Relaxed crystal structures

ZnZrN2 (Pna21), relaxed in r2SCAN:
{"group": "Pna2_1", "cell": {"a": 6.044, "b": 6.844, "c": 5.247}, "sites": [["Zn", "4a", 0.0831, 0.1256, 0], ["Zr", "4a", 0.0965, 0.6269, -0.003], ["N", "4a", 0.0733, 0.1246, 0.3905], ["N", "4a", 0.0823, 0.6214, 0.3954]]}
